Relaxed structures: Ta7Co

In Ta7Co, every Co atom was replaced by Fe, Ru or Ir. Each began in the structure of Ta7Co, and the atoms and the lattice relaxed within its symmetry.

Ta7Co (Im-3m), relaxed in optB86b-vdW (VASP):
{"group": "Im-3m", "cell": {"a": 6.474}, "sites": [["Co", "2a", 0, 0, 0], ["Ta", "6b", 0, 0, 0.5], ["Ta", "8c", 0.25, 0.25, 0.25]]}

Ta7Co (Im-3m), relaxed in MS-B86bl (VASP):
{"group": "Im-3m", "cell": {"a": 6.452}, "sites": [["Co", "2a", 0, 0, 0], ["Ta", "6b", 0, 0, 0.5], ["Ta", "8c", 0.25, 0.25, 0.25]]}

Ta7Co (Im-3m), relaxed in HSE12s (our DFT code):
{"group": "Im-3m", "cell": {"a": 6.489}, "sites": [["Co", "2a", 0, 0, 0], ["Ta", "6b", 0, 0, 0.5], ["Ta", "8c", 0.25, 0.25, 0.25]]}

Ta7Co (Im-3m), relaxed in vdW-DF-C09 (SIESTA):
{"group": "Im-3m", "cell": {"a": 6.444}, "sites": [["Co", "2a", 0, 0, 0], ["Ta", "6b", 0, 0, 0.5], ["Ta", "8c", 0.25, 0.25, 0.25]]}

Ta7Fe (Im-3m), relaxed in PBEsol (our DFT code):
{"group": "Im-3m", "cell": {"a": 6.438}, "sites": [["Fe", "2a", 0, 0, 0], ["Ta", "6b", 0, 0, 0.5], ["Ta", "8c", 0.25, 0.25, 0.25]]}

Ta7Fe (Im-3m), relaxed in MS-B86bl (VASP):
{"group": "Im-3m", "cell": {"a": 6.454}, "sites": [["Fe", "2a", 0, 0, 0], ["Ta", "6b", 0, 0, 0.5], ["Ta", "8c", 0.25, 0.25, 0.25]]}

Ta7Fe (Im-3m), relaxed in HSE06 (our DFT code):
{"group": "Im-3m", "cell": {"a": 6.489}, "sites": [["Fe", "2a", 0, 0, 0], ["Ta", "6b", 0, 0, 0.5], ["Ta", "8c", 0.25, 0.25, 0.25]]}

Ta7Fe (Im-3m), relaxed in HSE12s (our DFT code):
{"group": "Im-3m", "cell": {"a": 6.502}, "sites": [["Fe", "2a", 0, 0, 0], ["Ta", "6b", 0, 0, 0.5], ["Ta", "8c", 0.25, 0.25, 0.25]]}

Ta7Ru (Im-3m), relaxed in PBEsol (our DFT code):
{"group": "Im-3m", "cell": {"a": 6.478}, "sites": [["Ru", "2a", 0, 0, 0], ["Ta", "6b", 0, 0, 0.5], ["Ta", "8c", 0.25, 0.25, 0.25]]}

Ta7Ru (Im-3m), relaxed in MS-B86bl (VASP):
{"group": "Im-3m", "cell": {"a": 6.493}, "sites": [["Ru", "2a", 0, 0, 0], ["Ta", "6b", 0, 0, 0.5], ["Ta", "8c", 0.25, 0.25, 0.25]]}

Ta7Ru (Im-3m), relaxed in HSE06 (our DFT code):
{"group": "Im-3m", "cell": {"a": 6.52}, "sites": [["Ru", "2a", 0, 0, 0], ["Ta", "6b", 0, 0, 0.5], ["Ta", "8c", 0.25, 0.25, 0.25]]}

Ta7Ru (Im-3m), relaxed in HSE12s (our DFT code):
{"group": "Im-3m", "cell": {"a": 6.519}, "sites": [["Ru", "2a", 0, 0, 0], ["Ta", "6b", 0, 0, 0.5], ["Ta", "8c", 0.25, 0.25, 0.25]]}

Ta7Ir (Im-3m), relaxed in PBEsol (our DFT code):
{"group": "Im-3m", "cell": {"a": 6.479}, "sites": [["Ir", "2a", 0, 0, 0], ["Ta", "6b", 0, 0, 0.5], ["Ta", "8c", 0.25, 0.25, 0.25]]}

Ta7Ir (Im-3m), relaxed in optB86b-vdW (VASP):
{"group": "Im-3m", "cell": {"a": 6.516}, "sites": [["Ir", "2a", 0, 0, 0], ["Ta", "6b", 0, 0, 0.5], ["Ta", "8c", 0.25, 0.25, 0.25]]}

Ta7Ir (Im-3m), relaxed in MS-B86bl (VASP):
{"group": "Im-3m", "cell": {"a": 6.491}, "sites": [["Ir", "2a", 0, 0, 0], ["Ta", "6b", 0, 0, 0.5], ["Ta", "8c", 0.25, 0.25, 0.25]]}

Ta7Ir (Im-3m), relaxed in HSE06 (our DFT code):
{"group": "Im-3m", "cell": {"a": 6.517}, "sites": [["Ir", "2a", 0, 0, 0], ["Ta", "6b", 0, 0, 0.5], ["Ta", "8c", 0.25, 0.25, 0.25]]}

Ta7Ir (Im-3m), relaxed in HSE12s (our DFT code):
{"group": "Im-3m", "cell": {"a": 6.515}, "sites": [["Ir", "2a", 0, 0, 0], ["Ta", "6b", 0, 0, 0.5], ["Ta", "8c", 0.25, 0.25, 0.25]]}

Ta7Ir (Im-3m), relaxed in vdW-DF-C09 (SIESTA):
{"group": "Im-3m", "cell": {"a": 6.488}, "sites": [["Ir", "2a", 0, 0, 0], ["Ta", "6b", 0, 0, 0.5], ["Ta", "8c", 0.25, 0.25, 0.25]]}
